Relaxed structures from a DFT study of the fcc Ir(111) / 2 atomic planes of rock-salt TiN(001) / fcc Ir(111) junction

They can include metastable forms and reference structures, such as a clean host or a free molecule. Learned potentials proposed many of the starting structures, and made any amorphous part.

The stack (Ir160N22Ti22), relaxed in r2SCAN under constraints:
204
Lattice="9.6897 0 0 2.9572 10.4357 0 0 0 39" pbc="T T F"
Ir 4.089 0.236 6.5
Ir 6.696 0.888 6.5
Ir 9.303 1.54 6.5
Ir 2.221 2.192 6.5
Ir 4.828 2.844 6.5
Ir 7.435 3.497 6.5
Ir 10.043 4.149 6.5
Ir 2.96 4.801 6.5
Ir 5.568 5.453 6.5
Ir 8.175 6.106 6.5
Ir 10.782 6.758 6.5
Ir 3.7 7.41 6.5
Ir 6.307 8.062 6.5
Ir 8.914 8.715 6.5
Ir 11.521 9.367 6.5
Ir 4.439 10.019 6.5
Ir 8.19 0.449 8.727
Ir 1.107 1.102 8.727
Ir 3.715 1.754 8.727
Ir 6.322 2.406 8.727
Ir 8.929 3.058 8.727
Ir 1.847 3.71 8.727
Ir 4.454 4.363 8.727
Ir 7.061 5.015 8.727
Ir 9.669 5.667 8.727
Ir 2.586 6.319 8.727
Ir 5.193 6.972 8.727
Ir 7.801 7.624 8.727
Ir 10.408 8.276 8.727
Ir 3.325 8.928 8.727
Ir 5.933 9.581 8.727
Ir 8.54 10.233 8.727
Ir 9.686 0.02 10.904
Ir 2.605 0.678 10.898
Ir 5.213 1.335 10.907
Ir 7.818 1.985 10.926
Ir 10.424 2.631 10.937
Ir 6.683 6.52 10.944
Ir 9.288 7.169 10.93
Ir 11.902 7.817 10.925
Ir 4.818 8.468 10.925
Ir 7.425 9.13 10.922
Ir 10.033 9.795 10.913
Ir 3.347 3.28 10.968
Ir 5.953 3.927 10.979
Ir 8.553 4.577 10.974
Ir 11.16 5.229 10.962
Ir 4.081 5.875 10.958
Ir 4.093 0.238 13.065
Ir 6.696 0.89 13.091
Ir 9.301 1.534 13.122
Ir 8.924 8.689 13.109
Ir 11.538 9.353 13.074
Ir 4.451 10.01 13.067
Ir 2.239 2.162 13.173
Ir 10.057 4.13 13.183
Ir 2.974 4.8 13.201
Ir 5.567 5.456 13.223
Ir 8.153 6.109 13.206
Ir 10.773 6.755 13.165
Ir 3.696 7.38 13.202
Ir 6.316 8.032 13.165
Ir 4.846 2.808 13.261
Ir 7.458 3.468 13.283
Ir 5.939 9.604 15.216
Ir 8.531 10.232 15.204
Ir 8.189 0.442 15.253
Ir 1.108 1.08 15.335
Ir 10.414 8.306 15.325
Ir 3.326 8.96 15.283
Ir 1.84 3.718 15.373
Ir 4.443 4.379 15.408
Ir 7.07 5.061 15.42
Ir 9.678 5.71 15.373
Ir 3.712 1.713 15.611
Ir 8.971 3.075 15.633
Ir 2.539 6.337 15.631
Ir 6.352 2.419 15.662
Ir 5.174 6.981 15.688
Ir 7.809 7.671 15.654
Ti 8.84 10.431 17.619
N 3.773 1.014 17.714
Ti 8.794 0.954 17.675
Ti 1.929 1.947 17.68
Ti 10.581 4.685 17.739
Ti 9.594 7.442 17.682
Ti 2.724 8.444 17.685
N 7.74 8.384 17.726
Ti 5.592 9.381 17.66
N 6.68 1.899 17.78
N 9.578 2.828 17.838
Ti 4.75 2.896 17.767
Ti 7.631 3.788 17.839
Ti 3.872 5.605 17.81
N 1.948 6.567 17.827
N 4.823 7.501 17.823
Ti 6.769 6.496 17.864
N 10.621 9.384 17.908
N 3.834 10.386 17.953
N 2.841 3.75 18.076
N 8.627 5.609 18.121
N 5.771 4.693 18.166
N 5.811 9.461 19.629
N 8.668 10.379 19.593
N 8.641 0.888 19.676
N 10.598 4.696 19.799
Ti 3.852 0.848 19.888
N 1.909 1.813 19.927
N 3.807 5.694 19.855
N 9.622 7.572 19.926
N 2.805 8.51 19.914
Ti 7.679 8.581 19.912
Ti 6.742 1.747 19.964
N 4.807 2.735 19.973
N 7.707 3.626 20.04
N 6.703 6.693 20.029
Ti 10.565 9.465 19.958
Ti 3.837 10.384 20.013
Ti 9.551 2.698 20.076
Ti 2.673 3.7 20.073
Ti 5.583 4.638 20.138
Ti 8.827 5.705 20.092
Ti 2.007 6.641 20.072
Ti 4.847 7.637 20.066
Ir 2.514 1.55 22.096
Ir 5.146 2.205 22.081
Ir 7.789 2.905 22.131
Ir 6.652 7.384 22.108
Ir 9.276 8.081 22.083
Ir 11.908 8.727 22.138
Ir 7.044 0.292 22.343
Ir 7.375 10.044 22.333
Ir 9.653 0.926 22.385
Ir 10.398 3.525 22.438
Ir 4.051 6.732 22.4
Ir 4.774 9.371 22.374
Ir 3.313 4.176 22.498
Ir 8.522 5.457 22.536
Ir 11.133 6.096 22.472
Ir 5.93 4.832 22.55
Ir 2.952 0.021 24.54
Ir 5.541 0.674 24.531
Ir 7.783 8.465 24.474
Ir 10.391 9.122 24.476
Ir 8.132 1.331 24.553
Ir 1.063 1.969 24.589
Ir 3.673 2.601 24.566
Ir 6.295 3.251 24.595
Ir 8.904 3.913 24.646
Ir 2.549 7.187 24.619
Ir 5.174 7.814 24.567
Ir 3.301 9.785 24.568
Ir 1.828 4.574 24.68
Ir 4.434 5.231 24.693
Ir 7.037 5.898 24.685
Ir 9.634 6.544 24.654
Ir 1.451 0.445 26.789
Ir 4.06 1.092 26.796
Ir 6.662 1.738 26.809
Ir 9.268 2.388 26.824
Ir 2.19 3.034 26.829
Ir 4.798 3.687 26.829
Ir 7.406 4.351 26.83
Ir 10.013 5.016 26.838
Ir 2.934 5.676 26.848
Ir 8.149 6.991 26.842
Ir 10.755 7.638 26.822
Ir 3.671 8.286 26.809
Ir 6.283 8.932 26.778
Ir 8.888 9.58 26.773
Ir 11.488 10.231 26.777
Ir 5.543 6.333 26.852
Ir 7.041 0.234 29.023
Ir 9.648 0.886 29.023
Ir 2.566 1.538 29.023
Ir 5.173 2.191 29.023
Ir 7.78 2.843 29.023
Ir 10.388 3.495 29.023
Ir 3.305 4.147 29.023
Ir 5.913 4.8 29.023
Ir 8.52 5.452 29.023
Ir 11.127 6.104 29.023
Ir 4.045 6.756 29.023
Ir 6.652 7.408 29.023
Ir 9.259 8.061 29.023
Ir 11.866 8.713 29.023
Ir 4.784 9.365 29.023
Ir 7.391 10.017 29.023
Ir 2.94 0.02 31.251
Ir 5.547 0.672 31.251
Ir 8.155 1.325 31.251
Ir 1.072 1.977 31.251
Ir 3.679 2.629 31.251
Ir 6.287 3.281 31.251
Ir 8.894 3.934 31.251
Ir 1.812 4.586 31.251
Ir 4.419 5.238 31.251
Ir 7.026 5.89 31.251
Ir 9.633 6.542 31.251
Ir 2.551 7.195 31.251
Ir 5.158 7.847 31.251
Ir 7.765 8.499 31.251
Ir 10.373 9.151 31.251
Ir 3.29 9.804 31.251

The stack (Ir160N22Ti22), relaxed in r2SCAN under constraints:
204
Lattice="9.6897 0 0 2.9572 10.4357 0 0 0 39" pbc="T T F"
Ir 4.089 0.236 6.5
Ir 6.696 0.888 6.5
Ir 9.303 1.54 6.5
Ir 2.221 2.192 6.5
Ir 4.828 2.844 6.5
Ir 7.435 3.497 6.5
Ir 10.043 4.149 6.5
Ir 2.96 4.801 6.5
Ir 5.568 5.453 6.5
Ir 8.175 6.106 6.5
Ir 10.782 6.758 6.5
Ir 3.7 7.41 6.5
Ir 6.307 8.062 6.5
Ir 8.914 8.715 6.5
Ir 11.521 9.367 6.5
Ir 4.439 10.019 6.5
Ir 8.19 0.449 8.727
Ir 1.107 1.102 8.727
Ir 3.715 1.754 8.727
Ir 6.322 2.406 8.727
Ir 8.929 3.058 8.727
Ir 1.847 3.71 8.727
Ir 4.454 4.363 8.727
Ir 7.061 5.015 8.727
Ir 9.669 5.667 8.727
Ir 2.586 6.319 8.727
Ir 5.193 6.972 8.727
Ir 7.801 7.624 8.727
Ir 10.408 8.276 8.727
Ir 3.325 8.928 8.727
Ir 5.933 9.581 8.727
Ir 8.54 10.233 8.727
Ir 3.335 3.257 10.942
Ir 5.941 3.908 10.927
Ir 8.553 4.554 10.922
Ir 11.161 5.207 10.922
Ir 4.079 5.871 10.921
Ir 6.687 6.536 10.913
Ir 9.297 7.196 10.903
Ir 11.906 7.853 10.899
Ir 4.823 8.51 10.909
Ir 7.429 9.157 10.93
Ir 10.034 9.805 10.942
Ir 9.689 0.016 10.974
Ir 2.605 0.664 10.978
Ir 5.204 1.315 10.974
Ir 7.814 1.965 10.962
Ir 10.423 2.611 10.955
Ir 5.577 5.433 13.105
Ir 8.191 6.094 13.072
Ir 10.798 6.75 13.059
Ir 3.71 7.417 13.066
Ir 6.308 8.064 13.098
Ir 8.913 8.706 13.134
Ir 6.706 0.869 13.183
Ir 9.315 1.54 13.211
Ir 2.215 2.193 13.221
Ir 4.806 2.851 13.198
Ir 7.426 3.489 13.161
Ir 10.036 4.121 13.184
Ir 2.968 4.77 13.155
Ir 11.536 9.333 13.185
Ir 4.107 0.206 13.276
Ir 4.456 9.985 13.278
Ir 2.606 6.349 15.201
Ir 5.195 6.977 15.217
Ir 7.071 5.044 15.313
Ir 9.676 5.696 15.253
Ir 7.806 7.615 15.28
Ir 8.18 0.456 15.378
Ir 1.091 1.13 15.418
Ir 3.718 1.813 15.411
Ir 6.327 2.447 15.365
Ir 10.414 8.25 15.357
Ir 4.463 4.425 15.623
Ir 3.326 8.905 15.643
Ir 8.583 10.247 15.617
Ir 8.878 3.07 15.65
Ir 1.82 3.725 15.674
Ir 5.95 9.601 15.673
Ti 2.242 6.187 17.613
Ti 7.245 1.471 17.739
Ti 6.228 4.217 17.674
N 4.387 5.149 17.711
Ti 9.035 5.218 17.674
Ti 5.5 7.222 17.66
N 3.37 8.215 17.727
Ti 8.372 8.164 17.682
Ti 11.21 9.165 17.688
Ti 4.283 0.551 17.791
Ti 3.415 3.269 17.789
N 8.271 3.335 17.824
N 1.48 4.262 17.772
N 6.293 9.093 17.828
N 9.166 10.034 17.836
Ti 4.352 10.101 17.84
Ti 10.215 2.368 17.865
N 10.168 7.222 17.898
N 7.269 6.217 17.953
N 9.218 0.553 18.117
N 5.313 2.41 18.081
N 2.385 1.468 18.166
N 2.441 6.221 19.584
N 5.298 7.136 19.633
N 9.203 5.278 19.669
N 7.248 1.471 19.797
N 4.347 0.466 19.852
N 6.245 4.353 19.926
Ti 4.301 5.32 19.884
Ti 3.432 8.023 19.91
N 8.307 8.09 19.914
N 11.18 9.031 19.921
N 10.13 2.539 20.039
N 3.347 3.427 19.978
Ti 1.412 4.42 19.96
Ti 7.271 6.218 20.011
Ti 10.233 7.137 19.959
N 4.413 9.91 20.023
Ti 9.016 0.465 20.09
Ti 2.583 1.503 20.137
Ti 5.481 2.47 20.076
Ti 8.289 3.471 20.076
Ti 6.263 8.959 20.061
Ti 9.102 9.96 20.068
Ir 10.054 3.264 22.127
Ir 3.007 3.964 22.076
Ir 5.638 4.619 22.099
Ir 8.89 7.878 22.133
Ir 11.523 8.523 22.077
Ir 4.458 9.22 22.107
Ir 10.798 5.876 22.339
Ir 3.736 6.559 22.332
Ir 7.445 2.645 22.437
Ir 8.19 5.242 22.384
Ir 6.336 7.233 22.372
Ir 7.06 9.875 22.392
Ir 6.711 0.074 22.47
Ir 9.321 0.712 22.533
Ir 2.221 1.34 22.549
Ir 4.841 1.994 22.497
Ir 2.612 5.496 24.528
Ir 5.201 6.149 24.538
Ir 10.409 7.483 24.473
Ir 3.328 8.14 24.471
Ir 8.94 2.256 24.644
Ir 1.859 2.919 24.595
Ir 4.48 3.569 24.566
Ir 7.09 4.201 24.588
Ir 9.711 4.839 24.551
Ir 7.81 6.82 24.566
Ir 5.937 8.792 24.564
Ir 8.561 9.419 24.615
Ir 1.117 0.272 24.683
Ir 3.719 0.939 24.691
Ir 6.326 1.595 24.678
Ir 11.166 10.061 24.652
Ir 5.219 0.493 26.846
Ir 7.83 1.153 26.836
Ir 0.748 1.818 26.828
Ir 3.356 2.482 26.827
Ir 5.963 3.136 26.827
Ir 8.575 3.781 26.822
Ir 1.492 4.432 26.807
Ir 4.094 5.078 26.794
Ir 6.702 5.725 26.787
Ir 9.312 6.374 26.775
Ir 2.222 7.025 26.771
Ir 4.828 7.673 26.775
Ir 7.439 8.32 26.807
Ir 10.045 8.968 26.819
Ir 2.961 9.614 26.84
Ir 5.568 10.272 26.85
Ir 6.716 0.066 29.021
Ir 9.323 0.718 29.021
Ir 2.241 1.37 29.021
Ir 4.848 2.022 29.021
Ir 7.455 2.675 29.021
Ir 10.062 3.327 29.021
Ir 2.98 3.979 29.021
Ir 5.587 4.631 29.021
Ir 8.194 5.283 29.021
Ir 10.802 5.936 29.021
Ir 3.719 6.588 29.021
Ir 6.326 7.24 29.021
Ir 8.934 7.892 29.021
Ir 11.541 8.545 29.021
Ir 4.458 9.197 29.021
Ir 7.066 9.849 29.021
Ir 1.127 0.279 31.249
Ir 3.734 0.932 31.249
Ir 6.342 1.584 31.249
Ir 8.949 2.236 31.249
Ir 1.866 2.888 31.249
Ir 4.474 3.541 31.249
Ir 7.081 4.193 31.249
Ir 9.688 4.845 31.249
Ir 2.606 5.497 31.249
Ir 5.213 6.149 31.249
Ir 7.82 6.802 31.249
Ir 10.427 7.454 31.249
Ir 3.345 8.106 31.249
Ir 5.952 8.758 31.249
Ir 8.559 9.411 31.249
Ir 11.167 10.063 31.249

The stack (Ir160N22Ti22), relaxed in r2SCAN under constraints:
204
Lattice="9.6897 0 0 2.9572 10.4357 0 0 0 39" pbc="T T F"
Ir 4.089 0.236 6.5
Ir 6.696 0.888 6.5
Ir 9.303 1.54 6.5
Ir 2.221 2.192 6.5
Ir 4.828 2.844 6.5
Ir 7.435 3.497 6.5
Ir 10.043 4.149 6.5
Ir 2.96 4.801 6.5
Ir 5.568 5.453 6.5
Ir 8.175 6.106 6.5
Ir 10.782 6.758 6.5
Ir 3.7 7.41 6.5
Ir 6.307 8.062 6.5
Ir 8.914 8.715 6.5
Ir 11.521 9.367 6.5
Ir 4.439 10.019 6.5
Ir 8.19 0.449 8.727
Ir 1.107 1.102 8.727
Ir 3.715 1.754 8.727
Ir 6.322 2.406 8.727
Ir 8.929 3.058 8.727
Ir 1.847 3.71 8.727
Ir 4.454 4.363 8.727
Ir 7.061 5.015 8.727
Ir 9.669 5.667 8.727
Ir 2.586 6.319 8.727
Ir 5.193 6.972 8.727
Ir 7.801 7.624 8.727
Ir 10.408 8.276 8.727
Ir 3.325 8.928 8.727
Ir 5.933 9.581 8.727
Ir 8.54 10.233 8.727
Ir 9.69 0.03 10.931
Ir 2.603 0.677 10.949
Ir 5.948 3.916 10.948
Ir 8.554 4.567 10.937
Ir 11.155 5.214 10.922
Ir 4.076 5.867 10.913
Ir 6.687 6.517 10.917
Ir 9.295 7.176 10.919
Ir 11.904 7.841 10.915
Ir 4.823 8.505 10.913
Ir 7.432 9.159 10.911
Ir 10.04 9.814 10.913
Ir 5.206 1.319 10.965
Ir 7.82 1.971 10.971
Ir 10.425 2.621 10.978
Ir 3.338 3.267 10.969
Ir 2.943 4.792 13.143
Ir 5.565 5.437 13.131
Ir 8.181 6.078 13.148
Ir 10.792 6.731 13.108
Ir 3.711 7.397 13.079
Ir 6.326 8.048 13.064
Ir 8.934 8.712 13.081
Ir 11.525 9.374 13.105
Ir 4.438 10.023 13.136
Ir 4.098 0.219 13.206
Ir 6.709 0.851 13.234
Ir 4.843 2.827 13.181
Ir 7.447 3.504 13.199
Ir 10.032 4.159 13.208
Ir 9.32 1.515 13.276
Ir 2.241 2.168 13.271
Ir 7.807 7.627 15.221
Ir 10.433 8.251 15.229
Ir 2.605 6.315 15.344
Ir 5.194 6.994 15.268
Ir 3.327 8.895 15.267
Ir 5.914 9.539 15.315
Ir 6.323 2.44 15.372
Ir 8.923 3.117 15.399
Ir 1.873 3.77 15.397
Ir 4.467 4.401 15.357
Ir 8.516 10.148 15.534
Ir 8.195 0.439 15.598
Ir 3.768 1.785 15.645
Ir 7.023 5.038 15.633
Ir 1.139 1.12 15.663
Ir 9.665 5.708 15.672
Ti 6.394 0.954 17.717
Ti 5.457 3.706 17.69
Ti 4.346 6.494 17.704
Ti 7.208 7.426 17.653
Ti 10.251 8.542 17.712
N 8.364 9.482 17.652
Ti 6.475 10.383 17.724
N 11.234 10.386 17.745
N 1.474 0.875 17.835
N 4.357 1.839 17.818
Ti 9.251 1.826 17.782
Ti 2.45 2.796 17.797
Ti 8.43 4.542 17.809
Ti 1.592 5.532 17.786
N 6.454 5.529 17.787
N 9.382 6.451 17.754
Ti 3.57 9.413 17.763
N 5.44 8.449 17.932
N 2.555 7.46 17.998
N 7.353 2.772 18.055
N 10.29 3.683 18.14
N 3.475 4.626 18.067
N 7.435 7.504 19.642
N 6.319 0.847 19.723
N 10.224 8.46 19.684
N 6.447 10.353 19.721
N 9.237 1.749 19.823
N 4.528 6.545 19.755
N 3.49 9.409 19.762
Ti 9.345 6.631 19.94
Ti 4.365 1.74 20.026
Ti 7.313 2.721 20.047
N 2.536 2.756 20.021
N 5.443 3.719 19.973
N 8.323 4.648 19.987
Ti 6.427 5.625 20.038
N 11.215 5.598 20.026
Ti 2.69 7.521 20.01
Ti 5.575 8.441 20.017
Ti 1.353 0.804 20.097
Ti 10.269 3.691 20.124
Ti 3.555 4.667 20.066
Ti 11.134 10.349 20.141
Ti 8.353 9.416 20.152
Ir 8.195 4.525 22.149
Ir 2.915 3.151 22.181
Ir 5.549 3.855 22.157
Ir 10.817 5.251 22.198
Ir 3.708 5.869 22.447
Ir 6.307 6.522 22.438
Ir 8.92 7.183 22.434
Ir 2.208 0.565 22.49
Ir 4.823 1.199 22.463
Ir 7.439 1.856 22.481
Ir 10.031 2.514 22.451
Ir 11.535 7.822 22.487
Ir 4.444 8.411 22.478
Ir 7.047 9.056 22.468
Ir 9.662 9.736 22.466
Ir 12.263 10.394 22.49
Ir 4.079 4.268 24.541
Ir 6.693 4.923 24.54
Ir 9.309 5.586 24.544
Ir 5.946 2.343 24.636
Ir 8.551 2.999 24.624
Ir 1.474 3.641 24.567
Ir 2.221 6.245 24.641
Ir 7.834 0.373 24.704
Ir 0.76 1.023 24.704
Ir 3.358 1.686 24.656
Ir 4.832 6.898 24.682
Ir 7.436 7.548 24.681
Ir 10.029 8.205 24.691
Ir 2.95 8.854 24.705
Ir 5.562 9.497 24.704
Ir 8.174 10.15 24.698
Ir 9.674 4.081 26.844
Ir 2.587 4.72 26.838
Ir 5.198 5.371 26.845
Ir 7.809 6.019 26.846
Ir 3.722 0.168 26.885
Ir 6.33 0.828 26.876
Ir 8.939 1.484 26.877
Ir 1.859 2.135 26.872
Ir 4.463 2.788 26.864
Ir 7.068 3.435 26.856
Ir 10.414 6.667 26.858
Ir 3.328 7.322 26.885
Ir 5.938 7.978 26.895
Ir 8.544 8.631 26.9
Ir 11.149 9.289 26.9
Ir 4.068 9.945 26.899
Ir 2.227 0.599 29.079
Ir 4.834 1.252 29.079
Ir 7.442 1.904 29.079
Ir 10.049 2.556 29.079
Ir 2.966 3.208 29.079
Ir 5.574 3.861 29.079
Ir 8.181 4.513 29.079
Ir 10.788 5.165 29.079
Ir 3.706 5.817 29.079
Ir 6.313 6.47 29.079
Ir 8.92 7.122 29.079
Ir 11.527 7.774 29.079
Ir 4.445 8.426 29.079
Ir 7.052 9.078 29.079
Ir 9.66 9.731 29.079
Ir 12.267 10.383 29.079
Ir 7.816 0.386 31.306
Ir 0.733 1.038 31.306
Ir 3.341 1.69 31.306
Ir 5.948 2.342 31.306
Ir 8.555 2.995 31.306
Ir 1.473 3.647 31.306
Ir 4.08 4.299 31.306
Ir 6.687 4.951 31.306
Ir 9.294 5.604 31.306
Ir 2.212 6.256 31.306
Ir 4.819 6.908 31.306
Ir 7.426 7.56 31.306
Ir 10.034 8.212 31.306
Ir 2.951 8.865 31.306
Ir 5.559 9.517 31.306
Ir 8.166 10.169 31.306

The stack (Ir159N22Ti22), relaxed in r2SCAN under constraints:
203
Lattice="9.6897 0 0 2.9572 10.4357 0 0 0 39" pbc="T T F"
Ir 4.089 0.236 6.5
Ir 6.696 0.888 6.5
Ir 9.303 1.54 6.5
Ir 2.221 2.192 6.5
Ir 4.828 2.844 6.5
Ir 7.435 3.497 6.5
Ir 10.043 4.149 6.5
Ir 2.96 4.801 6.5
Ir 5.568 5.453 6.5
Ir 8.175 6.106 6.5
Ir 10.782 6.758 6.5
Ir 3.7 7.41 6.5
Ir 6.307 8.062 6.5
Ir 8.914 8.715 6.5
Ir 11.521 9.367 6.5
Ir 4.439 10.019 6.5
Ir 8.19 0.449 8.727
Ir 1.107 1.102 8.727
Ir 3.715 1.754 8.727
Ir 6.322 2.406 8.727
Ir 8.929 3.058 8.727
Ir 1.847 3.71 8.727
Ir 4.454 4.363 8.727
Ir 7.061 5.015 8.727
Ir 9.669 5.667 8.727
Ir 2.586 6.319 8.727
Ir 5.193 6.972 8.727
Ir 7.801 7.624 8.727
Ir 10.408 8.276 8.727
Ir 3.325 8.928 8.727
Ir 5.933 9.581 8.727
Ir 8.54 10.233 8.727
Ir 9.683 0.013 10.914
Ir 2.603 0.673 10.903
Ir 5.213 1.332 10.896
Ir 7.82 1.989 10.906
Ir 10.425 2.637 10.927
Ir 3.341 3.284 10.939
Ir 9.289 7.171 10.945
Ir 11.896 7.82 10.927
Ir 4.819 8.468 10.924
Ir 7.425 9.119 10.923
Ir 10.032 9.783 10.92
Ir 5.955 3.932 10.972
Ir 8.56 4.579 10.98
Ir 11.158 5.229 10.974
Ir 4.077 5.88 10.962
Ir 6.688 6.526 10.959
Ir 4.101 0.228 13.061
Ir 6.704 0.896 13.06
Ir 9.305 1.543 13.093
Ir 2.218 2.186 13.127
Ir 11.532 9.341 13.104
Ir 4.456 10.007 13.074
Ir 4.845 2.814 13.176
Ir 2.972 4.783 13.179
Ir 5.58 5.455 13.212
Ir 8.171 6.109 13.232
Ir 10.757 6.762 13.206
Ir 3.691 7.403 13.162
Ir 6.302 8.034 13.195
Ir 8.922 8.686 13.155
Ir 7.453 3.466 13.273
Ir 10.064 4.12 13.283
Ir 8.186 0.446 15.199
Ir 8.552 10.263 15.198
Ir 1.111 1.096 15.272
Ir 3.714 1.731 15.34
Ir 3.338 8.952 15.318
Ir 5.937 9.605 15.273
Ir 4.446 4.364 15.37
Ir 7.05 5.04 15.43
Ir 9.674 5.711 15.431
Ir 2.593 6.362 15.368
Ir 6.324 2.374 15.622
Ir 1.885 3.73 15.64
Ir 10.413 8.325 15.631
Ir 8.953 3.078 15.68
Ir 5.146 6.976 15.664
Ir 7.778 7.624 15.698
Ti 8.509 0.711 17.601
Ti 8.21 10.009 17.602
Ti 1.709 1.616 17.67
N 6.396 1.696 17.692
Ti 4.545 2.622 17.658
Ti 3.511 5.361 17.718
Ti 2.486 8.11 17.659
N 10.328 9.031 17.698
Ti 5.312 9.12 17.678
N 9.303 2.569 17.817
N 2.476 3.496 17.839
Ti 7.362 3.598 17.806
Ti 10.22 4.459 17.836
Ti 9.371 7.132 17.834
N 4.563 7.232 17.83
N 7.427 8.152 17.819
N 3.475 0.622 17.902
Ti 6.507 6.264 17.864
N 3.549 10.104 17.915
N 5.49 4.451 18.089
N 11.234 6.273 18.091
N 8.363 5.358 18.309
N 8.305 0.602 19.569
N 8.417 10.122 19.565
Ti 6.458 1.493 19.807
N 3.517 5.365 19.76
Ti 3.568 0.605 19.919
N 1.653 1.555 19.869
N 4.521 2.476 19.865
N 2.519 8.248 19.869
N 5.38 9.174 19.868
Ti 10.27 9.231 19.853
Ti 3.455 10.114 19.935
Ti 9.271 2.415 19.982
Ti 2.457 3.422 19.996
N 7.416 3.405 20.012
Ti 4.579 7.309 20.006
N 9.309 7.32 20.018
Ti 7.462 8.311 19.998
Ti 5.293 4.34 20.063
N 10.278 4.304 20.06
N 6.446 6.425 20.058
Ti 11.429 6.39 20.065
Ti 8.365 5.347 20.324
Ir 2.324 1.502 22.05
Ir 4.976 2.082 22.007
Ir 11.751 8.635 22.029
Ir 7.6 2.77 22.066
Ir 6.508 7.177 22.147
Ir 9.121 7.931 22.071
Ir 4.713 9.238 22.064
Ir 6.883 0.163 22.233
Ir 10.192 3.549 22.152
Ir 9.482 0.847 22.266
Ir 3.172 4.085 22.345
Ir 7.231 9.925 22.262
Ir 5.775 4.691 22.44
Ir 10.96 6.021 22.44
Ir 3.87 6.619 22.35
Ir 5.389 0.569 24.423
Ir 7.987 1.223 24.427
Ir 0.897 1.886 24.435
Ir 3.5 2.5 24.425
Ir 8.735 3.84 24.426
Ir 7.618 8.338 24.402
Ir 10.229 9.015 24.377
Ir 3.152 9.68 24.397
Ir 5.744 10.337 24.432
Ir 6.138 3.149 24.475
Ir 1.647 4.468 24.53
Ir 6.913 5.773 24.516
Ir 9.445 6.43 24.502
Ir 2.393 7.096 24.533
Ir 5.014 7.719 24.453
Ir 4.275 5.123 24.576
Ir 1.29 0.346 26.651
Ir 3.897 0.993 26.658
Ir 6.507 1.639 26.681
Ir 9.106 2.296 26.669
Ir 2.024 2.935 26.69
Ir 4.634 3.584 26.702
Ir 7.247 4.245 26.69
Ir 9.845 4.907 26.692
Ir 2.764 5.567 26.715
Ir 5.389 6.226 26.712
Ir 7.987 6.88 26.71
Ir 10.589 7.533 26.695
Ir 3.515 8.185 26.688
Ir 6.118 8.83 26.658
Ir 8.728 9.476 26.651
Ir 11.337 10.13 26.652
Ir 6.88 0.131 28.89
Ir 9.487 0.783 28.89
Ir 2.405 1.435 28.89
Ir 5.012 2.087 28.89
Ir 7.619 2.74 28.89
Ir 10.227 3.392 28.89
Ir 3.144 4.044 28.89
Ir 5.751 4.696 28.89
Ir 8.359 5.349 28.89
Ir 10.966 6.001 28.89
Ir 3.883 6.653 28.89
Ir 6.491 7.305 28.89
Ir 9.098 7.958 28.89
Ir 11.705 8.61 28.89
Ir 4.623 9.262 28.89
Ir 7.23 9.914 28.89
Ir 5.386 0.569 31.117
Ir 7.994 1.221 31.117
Ir 0.911 1.874 31.117
Ir 3.518 2.526 31.117
Ir 6.126 3.178 31.117
Ir 8.733 3.83 31.117
Ir 1.65 4.483 31.117
Ir 4.258 5.135 31.117
Ir 6.865 5.787 31.117
Ir 9.472 6.439 31.117
Ir 2.39 7.092 31.117
Ir 4.997 7.744 31.117
Ir 7.604 8.396 31.117
Ir 10.211 9.048 31.117
Ir 3.129 9.7 31.117
Ir 5.736 10.353 31.117
